Relaxed point defects in Co3Ni (P63/mmc)

Each is one defect in a periodic cell, named by the atoms that it adds and removes. Nearby atoms may have rearranged, and its site needn't be the most stable one. Unless it was free, the lattice is the bulk crystal's, which may come from another functional.

One interstitial H atom (Co36HNi12, net moment 72.5 μB), relaxed in r2SCAN with the lattice free:
49
Lattice="0.0025 -0.0015 -8.0106 -0.0059 -8.5863 -0.0016 -7.427 4.288 0.0031" pbc="T T T"
Co -2.486 -5.73 -7.017
Ni -0.007 -5.743 -7.017
Co -6.211 -3.606 -7.016
Co -3.715 -3.607 -7.013
Co -1.258 -3.608 -7.01
Co -4.96 -1.438 -7.014
Ni -2.484 -1.45 -7.012
Co -0.001 -1.432 -7.01
Co -6.182 0.685 -7.012
Co -3.732 0.689 -7.014
Co -1.232 0.695 -7.013
Ni -4.954 2.84 -7.013
Co -0.009 -7.187 -5.014
Co -3.711 -5.023 -5.012
Co -1.258 -5.025 -5.016
Ni -4.962 -2.882 -5.013
Co -2.488 -2.898 -5.019
Ni -0.005 -2.881 -5.017
Co -6.184 -0.731 -5.013
Co -3.734 -0.728 -5.014
Co -1.231 -0.722 -5.019
Co -4.957 1.396 -5.013
Ni -2.482 1.413 -5.013
Co -6.201 3.564 -5.013
Co -2.487 -5.733 -3.011
Ni -0.005 -5.744 -3.011
Co -6.209 -3.604 -3.01
Co -3.719 -3.609 -3.014
Co -1.259 -3.64 -3.035
Co -4.958 -1.439 -3.009
Ni -2.494 -1.444 -3.021
Co -6.172 0.68 -3.015
Co -3.73 0.688 -3.009
Co -1.231 0.7 -3.014
Ni -4.952 2.839 -3.008
Co -7.402 2.872 -3.032
H -1.246 -2.164 -2.009
Co -0.011 -7.182 -1.009
Co -3.716 -5.024 -1.008
Co -1.26 -5.029 -1.005
Ni -4.966 -2.88 -1.008
Co -2.517 -2.913 -0.984
Co -6.188 -0.728 -1.006
Co -3.746 -0.721 -1.001
Co -1.233 -0.689 -0.984
Ni -7.425 1.403 -0.994
Co -4.961 1.398 -1.006
Ni -2.486 1.415 -1.008
Co -6.199 3.568 -1.002

One interstitial O atom (Co54Ni18O, net moment 110.7 μB), relaxed in r2SCAN with the lattice free:
73
Lattice="0 8.6116 0 7.4579 -4.3058 0 0 0 -12.0477" pbc="T T T"
Co 4.977 -1.426 -11.035
Co 1.241 0.713 -11.03
Co 3.738 0.704 -11.035
Co 6.202 0.712 -11.035
Ni 0.001 2.894 -11.019
Co 2.482 2.88 -11.035
Ni 4.949 2.854 -11.019
Co 1.257 5.018 -11.035
Co 3.721 5.01 -11.035
Co 6.218 5.019 -11.03
Co 0.001 7.176 -11.03
Ni 2.51 7.16 -11.019
Co 3.744 -0.713 -9.035
Co 6.202 -0.713 -9.035
Co 0.001 1.42 -9.032
Ni 2.49 1.434 -9.037
Co 4.972 1.416 -9.035
Co 1.258 3.593 -9.035
Co 3.715 3.593 -9.035
Co 6.226 3.591 -9.032
Ni 0.001 5.734 -9.037
Co 2.487 5.722 -9.035
Ni 4.969 5.74 -9.037
Co 1.234 7.897 -9.032
Co 4.972 -1.422 -7.04
Co 1.234 0.709 -7.043
Co 3.744 0.706 -7.04
Co 6.202 0.706 -7.04
Ni 0.001 2.871 -7.038
Co 2.487 2.884 -7.04
Ni 4.969 2.865 -7.038
Co 1.258 5.012 -7.04
Co 3.715 5.012 -7.04
Co 6.226 5.014 -7.043
Co 0.001 7.185 -7.043
Ni 2.49 7.171 -7.038
Ni 2.51 1.446 -5.056
Ni 0.001 5.711 -5.056
Ni 4.949 5.751 -5.056
Co 3.738 -0.71 -5.04
Co 6.202 -0.719 -5.04
Co 0.001 1.429 -5.044
Co 4.977 1.419 -5.04
Co 1.257 3.587 -5.04
Co 3.721 3.595 -5.04
Co 6.218 3.586 -5.044
Co 2.482 5.725 -5.04
Co 1.241 7.892 -5.044
Co 1.365 0.785 -3.103
Co 6.094 5.09 -3.103
Co 0.001 7.033 -3.103
Co 4.961 -1.419 -3.027
Co 3.752 0.714 -3.027
Co 6.204 0.695 -3.027
Ni 0.001 2.891 -3.032
Co 2.498 2.887 -3.027
Ni 4.952 2.855 -3.032
Co 1.255 5.001 -3.027
Co 3.707 5.02 -3.027
Ni 2.507 7.161 -3.032
O 0.001 8.608 -2.013
Co 3.752 -0.721 -1
Co 6.204 -0.701 -1
Ni 2.507 1.444 -0.995
Co 4.961 1.412 -1
Co 1.255 3.604 -1
Co 3.707 3.585 -1
Ni 0.001 5.714 -0.995
Co 2.498 5.718 -1
Ni 4.952 5.75 -0.995
Co 0.001 1.572 -0.924
Co 6.094 3.515 -0.924
Co 1.365 7.821 -0.924

One interstitial F atom (Co54FNi18, net moment 110.5 μB), relaxed in r2SCAN with the lattice free:
73
Lattice="0 8.6171 0 7.4627 -4.3086 0 0 0 -12.1108" pbc="T T T"
Co 6.233 -3.584 -11.091
Ni 2.498 -1.434 -11.082
Co 4.964 -1.432 -11.091
Co 1.235 0.725 -11.091
Co 3.732 0.702 -11.091
Co 6.195 0.701 -11.099
Ni 0.003 2.861 -11.082
Co 2.503 2.876 -11.091
Ni 4.97 2.875 -11.082
Co 1.273 5.009 -11.099
Co 3.735 5.01 -11.091
Co 0.003 7.209 -11.099
Ni 4.978 -2.874 -9.079
Co 1.253 -0.708 -9.103
Co 3.754 -0.709 -9.08
Co 6.214 -0.732 -9.103
Co 0.003 1.411 -9.08
Ni 2.49 1.434 -9.079
Co 4.964 1.434 -9.103
Co 1.253 3.577 -9.103
Co 3.714 3.6 -9.08
Co 6.215 3.601 -9.103
Ni 0.003 5.743 -9.125
Co 2.504 5.742 -9.103
Co 6.16 0.68 -7.18
Co 1.308 4.989 -7.18
Co 0.003 7.25 -7.18
Co 6.235 -3.593 -7.076
Co 4.971 -1.426 -7.076
Co 1.232 0.715 -7.076
Co 3.742 0.704 -7.076
Ni 0.003 2.878 -7.072
Co 2.497 2.883 -7.076
Ni 4.985 2.866 -7.072
Co 3.726 5.013 -7.076
Ni 2.483 7.175 -7.072
Ni 0.003 5.743 -5.446
Ni 4.978 -2.874 -5.081
Co 1.229 -0.692 -5.076
Co 3.726 -0.725 -5.053
Co 6.188 -0.719 -5.076
Co 0.003 1.443 -5.053
Ni 2.49 1.434 -5.081
Co 4.962 1.405 -5.076
Co 1.28 3.59 -5.076
Co 3.742 3.584 -5.053
Co 6.239 3.616 -5.076
Co 2.506 5.713 -5.076
F 0.003 5.743 -3.59
Co 6.207 -3.548 -3.058
Co 4.947 -1.473 -3.058
Co 3.688 0.707 -3.058
Co 1.261 0.761 -3.058
Co 2.521 2.835 -3.058
Co 3.78 5.015 -3.058
Ni 0.003 2.873 -3.022
Ni 4.98 2.869 -3.022
Ni 2.488 7.178 -3.022
Co 5.951 0.56 -2.839
Co 1.517 4.868 -2.839
Co 0.003 7.492 -2.839
Ni 4.978 -2.874 -1.005
Co 6.231 -0.765 -0.95
Co 1.29 -0.706 -0.95
Co 3.773 -0.698 -1.008
Co 0.003 1.39 -1.008
Ni 2.49 1.434 -1.005
Co 4.944 1.465 -0.95
Co 1.237 3.544 -0.95
Co 3.695 3.611 -1.008
Co 6.178 3.602 -0.95
Co 2.524 5.773 -0.95
Ni 0.003 5.743 -0.941

One interstitial B atom (BCo54Ni18, net moment 108.6 μB), relaxed in r2SCAN with the lattice free:
73
Lattice="0.007 8.602 0.0008 7.439 -4.2949 -0.0016 0.0019 -0.0011 -12.0608" pbc="T T T"
Co 4.959 -1.415 -11.056
Co 1.227 0.711 -11.055
Ni 0.008 2.871 -11.058
Co 2.484 2.877 -11.053
Co 3.718 5.016 -11.053
Ni 2.486 7.163 -11.058
Co 6.21 -3.56 -11.023
Co 3.711 0.7 -11.022
Co 6.191 0.701 -11.022
Ni 4.96 2.873 -11.036
Co 1.28 4.998 -11.018
Co 0.018 7.188 -11.021
Ni 4.958 -2.863 -9.047
Co 1.236 -0.708 -9.048
Co 3.734 -0.713 -9.046
Co 6.192 -0.713 -9.048
Co 0.007 1.421 -9.045
Ni 2.481 1.436 -9.046
Co 4.961 1.422 -9.042
Co 1.255 3.588 -9.045
Co 3.71 3.595 -9.05
Co 6.218 3.598 -9.042
Ni 0.008 5.732 -9.038
Co 2.489 5.724 -9.045
Co 6.195 0.709 -7.052
Ni 4.966 2.87 -7.054
Co 0.013 7.18 -7.05
Co 6.214 -3.582 -7.046
Ni 2.487 -1.436 -7.047
Co 4.96 -1.421 -7.047
Co 1.233 0.713 -7.047
Co 3.732 0.708 -7.045
Ni 0.009 2.863 -7.046
Co 2.485 2.877 -7.047
Co 1.264 5.007 -7.042
Co 3.719 5.014 -7.047
Co 1.257 -0.7 -5.07
Co 6.196 -0.735 -5.071
Co 4.957 1.414 -5.071
Co 3.694 3.604 -5.074
Co 6.222 3.606 -5.071
Ni 0.014 5.729 -5.056
Co 3.74 -0.711 -5.037
Co 0.008 1.414 -5.037
Ni 2.488 1.439 -5.034
Co 1.256 3.586 -5.039
Co 2.491 5.724 -5.039
Ni 4.966 5.731 -5.034
Co 6.201 0.615 -3.121
Ni 4.905 2.905 -3.107
Co 0.098 7.223 -3.12
Co 6.218 -3.576 -3.024
Ni 2.496 -1.431 -3.025
Co 4.962 -1.439 -3.026
Co 1.25 0.72 -3.025
Co 3.729 0.701 -3.024
Ni 0.009 2.853 -3.024
Co 2.478 2.884 -3.024
Co 1.281 4.997 -3.036
Co 3.71 5.017 -3.024
B 6.206 2.154 -2.016
Ni 4.956 -2.852 -1.008
Co 1.237 -0.7 -1.008
Co 3.716 -0.719 -1.007
Co 6.186 -0.718 -1.009
Co 0.003 1.44 -1.006
Ni 2.47 1.432 -1.007
Co 1.263 3.586 -1.007
Co 3.692 3.605 -0.995
Co 2.494 5.719 -1.007
Co 4.875 1.38 -0.911
Co 6.21 3.693 -0.911
Ni 0.068 5.698 -0.924

One interstitial He atom (Co54HeNi18, net moment 109.7 μB), relaxed in r2SCAN with the lattice free:
73
Lattice="0 8.5984 0 7.4465 -4.2992 0 0 0 -12.0574" pbc="T T T"
Co 6.191 0.709 -11.054
Co 1.255 5.008 -11.054
Co 0 7.181 -11.054
Co 6.218 -3.582 -11.041
Ni 2.486 -1.431 -11.038
Co 4.957 -1.423 -11.041
Co 1.228 0.718 -11.041
Co 3.729 0.705 -11.041
Ni 0 2.862 -11.038
Co 2.489 2.877 -11.041
Ni 4.96 2.868 -11.038
Co 3.718 5.004 -11.041
Co 1.239 -0.707 -9.052
Co 6.196 -0.72 -9.052
Co 4.957 1.427 -9.052
Co 1.25 3.58 -9.052
Co 6.207 3.592 -9.052
Ni 0 5.732 -9.062
Co 2.49 5.726 -9.052
Ni 4.964 -2.866 -9.036
Co 3.739 -0.707 -9.036
Co 0 1.415 -9.036
Ni 2.482 1.433 -9.036
Co 3.708 3.592 -9.036
Co 6.156 0.688 -7.099
Co 1.29 4.987 -7.099
Co 0 7.222 -7.099
Co 6.216 -3.586 -7.035
Co 4.961 -1.422 -7.035
Co 1.23 0.714 -7.035
Co 3.731 0.708 -7.035
Ni 0 2.869 -7.033
Co 2.485 2.877 -7.035
Ni 4.967 2.865 -7.033
Co 3.715 5.008 -7.035
Ni 2.48 7.164 -7.033
Ni 0 5.732 -5.303
Ni 4.964 -2.866 -5.035
Co 1.226 -0.7 -5.034
Co 3.725 -0.716 -5.02
Co 6.184 -0.711 -5.034
Co 0 1.431 -5.02
Ni 2.482 1.433 -5.035
Co 4.958 1.411 -5.034
Co 1.263 3.588 -5.034
Co 3.721 3.584 -5.02
Co 6.221 3.599 -5.034
Co 2.488 5.711 -5.034
He 0 5.732 -3.646
Co 6.201 -3.556 -3.016
Co 4.943 -1.45 -3.016
Co 1.245 0.744 -3.016
Co 3.698 0.707 -3.016
Co 2.503 2.849 -3.016
Ni 0 2.886 -3.009
Ni 4.981 2.856 -3.009
Co 3.749 5.006 -3.016
Ni 2.465 7.156 -3.009
Co 6.011 0.605 -2.902
Co 1.435 4.904 -2.902
Co 0 7.389 -2.902
Ni 4.964 -2.866 -0.989
Co 1.254 -0.702 -0.966
Co 3.741 -0.707 -0.996
Co 6.199 -0.735 -0.966
Co 0 1.413 -0.996
Ni 2.482 1.433 -0.989
Co 4.945 1.437 -0.966
Co 1.247 3.564 -0.966
Co 3.706 3.593 -0.996
Co 6.192 3.597 -0.966
Ni 0 5.732 -1.011
Co 2.501 5.736 -0.966

One interstitial C atom (CCo54Ni18, net moment 108.3 μB), relaxed in r2SCAN with the lattice free:
73
Lattice="0.0074 8.6006 0.0002 7.4373 -4.2939 -0.0003 0.0004 -0.0002 -12.0496" pbc="T T T"
Co 6.21 -3.567 -11.021
Co 4.958 -1.42 -11.042
Co 1.231 0.714 -11.042
Co 3.717 0.703 -11.021
Co 6.189 0.701 -11.016
Ni 0.007 2.866 -11.045
Co 2.48 2.878 -11.039
Ni 4.959 2.873 -11.036
Co 1.27 5.003 -11.021
Co 3.715 5.017 -11.039
Co 0.018 7.187 -11.015
Ni 2.489 7.164 -11.045
Ni 4.957 -2.862 -9.038
Co 1.233 -0.708 -9.038
Co 3.732 -0.711 -9.039
Co 6.19 -0.71 -9.039
Co 0.005 1.421 -9.039
Ni 2.48 1.435 -9.038
Co 4.96 1.423 -9.037
Co 1.255 3.589 -9.037
Co 3.712 3.593 -9.042
Co 6.215 3.597 -9.037
Ni 0.007 5.732 -9.033
Co 2.487 5.723 -9.037
Co 6.212 -3.583 -7.039
Ni 2.484 -1.434 -7.039
Co 4.959 -1.419 -7.038
Co 1.232 0.712 -7.038
Co 3.732 0.709 -7.039
Co 6.194 0.71 -7.041
Ni 0.007 2.863 -7.039
Co 2.485 2.879 -7.041
Ni 4.965 2.87 -7.045
Co 1.26 5.009 -7.036
Co 3.717 5.013 -7.041
Co 0.012 7.179 -7.04
Co 1.247 -0.702 -5.056
Co 6.192 -0.726 -5.056
Co 4.954 1.414 -5.062
Co 3.701 3.599 -5.056
Co 6.219 3.607 -5.062
Co 3.733 -0.712 -5.035
Co 0.006 1.421 -5.035
Ni 2.483 1.437 -5.033
Co 1.256 3.585 -5.038
Ni 0.013 5.729 -5.041
Co 2.491 5.724 -5.038
Ni 4.964 5.735 -5.033
Co 6.201 0.64 -3.085
Ni 4.922 2.894 -3.071
Co 0.076 7.207 -3.085
Co 6.214 -3.555 -3.031
Ni 2.485 -1.434 -3.021
Co 4.959 -1.429 -3.023
Co 1.24 0.718 -3.023
Co 3.709 0.694 -3.031
Ni 0.007 2.862 -3.021
Co 2.481 2.879 -3.024
Co 1.298 4.987 -3.04
Co 3.715 5.016 -3.024
C 6.204 2.154 -2.014
Ni 4.956 -2.861 -1.006
Co 1.255 -0.692 -0.997
Co 3.724 -0.716 -1.005
Co 6.187 -0.737 -0.997
Co 0.005 1.431 -1.005
Ni 2.479 1.436 -1.006
Co 1.256 3.586 -1.003
Co 3.673 3.615 -0.988
Ni 0.049 5.708 -0.956
Co 2.49 5.723 -1.003
Co 4.895 1.395 -0.943
Co 6.207 3.668 -0.943

One interstitial P atom (Co54Ni18P, net moment 108.5 μB), relaxed in r2SCAN with the lattice free:
73
Lattice="0.0187 8.6317 0.0108 7.4472 -4.2996 -0.0215 0.0257 -0.0148 -12.1501" pbc="T T T"
P 6.728 1.863 -11.923
Co 6.147 -3.527 -11.199
Co 4.883 -1.561 -11.215
Ni 7.439 -1.434 -11.153
Co 3.64 0.729 -11.189
Co 1.305 0.841 -11.204
Co 2.491 2.93 -11.169
Co 3.685 4.998 -11.169
Co 1.17 5.072 -11.208
Ni 4.983 2.87 -11.097
Ni 2.491 7.195 -11.131
Co 5.879 0.397 -10.803
Co 0.126 7.631 -10.782
Co 7.466 -2.961 -9.151
Co 3.808 -0.697 -9.14
Ni 2.49 1.451 -9.126
Ni 7.434 1.455 -9.14
Co 1.262 3.597 -9.135
Co 3.715 3.603 -9.099
Co 2.493 5.729 -9.135
Ni 4.966 5.739 -9.126
Co 6.273 -0.848 -8.99
Co 1.382 -0.72 -8.979
Co 4.925 1.474 -9
Co 6.163 3.619 -9
Co 6.232 -3.589 -7.097
Co 4.974 -1.45 -7.087
Co 1.254 0.707 -7.076
Co 3.735 0.687 -7.086
Co 6.218 0.693 -7.103
Ni 0.055 2.833 -7.071
Co 2.516 2.873 -7.104
Co 1.28 5.008 -7.125
Co 3.747 5.006 -7.104
Co 0.039 7.189 -7.082
Ni 2.551 7.157 -7.071
Ni 4.982 2.871 -7.045
Co 1.268 -0.728 -5.091
Co 3.763 -0.726 -5.063
Co 6.223 -0.745 -5.102
Co 0.021 1.393 -5.053
Ni 2.504 1.423 -5.073
Co 4.978 1.417 -5.096
Co 1.275 3.56 -5.114
Co 3.728 3.595 -5.074
Co 6.239 3.602 -5.096
Ni 0.032 5.729 -5.11
Co 2.532 5.737 -5.114
Ni 4.997 5.741 -5.073
Co 6.187 0.675 -3.181
Co 1.384 4.948 -3.228
Co 0.039 7.225 -3.159
Co 6.242 -3.604 -3.088
Co 4.99 -1.439 -3.065
Co 1.253 0.687 -3.054
Co 3.754 0.685 -3.077
Co 2.524 2.858 -3.071
Ni 5.001 2.86 -3.076
Co 3.764 5.006 -3.071
Ni 0.033 2.866 -3.048
Ni 2.512 7.16 -3.048
Ni 0.175 5.646 -1.439
Co 7.445 -2.865 -1.052
Ni 2.493 1.438 -1.07
Co 4.956 1.391 -1.091
Co 3.731 3.593 -1.055
Co 6.251 3.633 -1.091
Ni 4.978 5.743 -1.07
Co 3.715 -0.726 -1.041
Co 6.197 -0.714 -1.038
Co 1.285 3.562 -1.042
Co 2.535 5.727 -1.042
Co 1.247 7.911 -1.017

One interstitial Al atom (AlCo54Ni18, net moment 109.7 μB), relaxed in r2SCAN with the lattice free:
73
Lattice="7.4434 4.3387 0.0027 7.4401 -4.333 0.0005 -0.0026 -0.003 -12.1938" pbc="T T T"
Ni 2.508 -1.464 -11.168
Co 5 -1.482 -11.207
Ni 7.498 -1.45 -11.17
Co 10.012 -1.412 -11.229
Co 1.313 0.73 -11.208
Co 3.804 0.709 -11.217
Co 6.197 0.712 -11.217
Co 8.693 0.732 -11.209
Co 11.189 0.676 -11.232
Co 13.693 0.686 -11.235
Co 7.439 2.915 -11.23
Ni 5.008 2.887 -10.513
Co 7.495 -2.89 -9.204
Co 1.284 -0.708 -9.197
Co 3.769 -0.735 -9.19
Co 6.232 -0.736 -9.19
Co 8.719 -0.706 -9.194
Co 9.945 1.442 -9.195
Ni 12.439 1.422 -9.187
Ni 2.547 1.462 -9.192
Ni 7.456 1.462 -9.19
Co 11.066 -0.629 -8.984
Co 5 1.281 -8.983
Co 6.385 3.713 -8.986
Ni 2.518 -1.461 -7.179
Ni 7.481 -1.458 -7.176
Co 4.998 -1.423 -7.189
Co 1.254 0.697 -7.183
Co 8.748 0.695 -7.184
Co 6.231 -3.586 -7.112
Co 9.932 -1.463 -7.121
Co 3.733 0.691 -7.121
Co 6.265 0.691 -7.126
Co 11.194 0.745 -7.106
Ni 4.997 2.876 -7.123
Co 7.505 2.864 -7.111
Ni 4.987 -2.861 -5.157
Co 6.228 -0.758 -5.157
Co 1.293 -0.688 -5.182
Co 13.678 -0.69 -5.161
Ni 2.5 1.445 -5.165
Ni 7.497 1.427 -5.167
Co 7.493 -2.899 -5.141
Co 3.767 -0.745 -5.147
Co 8.71 -0.713 -5.142
Co 11.186 -0.717 -5.112
Co 5.003 1.428 -5.122
Co 9.931 1.444 -5.134
Co 6.202 -3.538 -3.191
Co 9.909 -1.509 -3.176
Co 6.318 0.634 -3.236
Co 3.657 0.681 -3.232
Co 11.231 0.783 -3.199
Al 7.546 2.796 -3.175
Ni 2.533 -1.466 -3.093
Ni 7.482 -1.464 -3.091
Co 5.001 -1.385 -3.081
Co 8.799 0.631 -3.084
Co 1.232 0.707 -3.071
Ni 5.014 2.851 -3.044
Co 4.994 0.891 -1.435
Co 10.914 -0.497 -1.347
Co 13.996 -0.441 -1.302
Ni 12.43 1.41 -1.074
Ni 2.63 1.494 -1.065
Ni 7.368 1.48 -1.07
Co 7.593 -2.814 -1.003
Co 3.713 -0.854 -0.981
Co 6.288 -0.852 -0.981
Co 1.35 -0.678 -0.987
Co 8.668 -0.683 -1.006
Co 9.861 1.492 -1.013
Co 5.023 2.708 -0.373
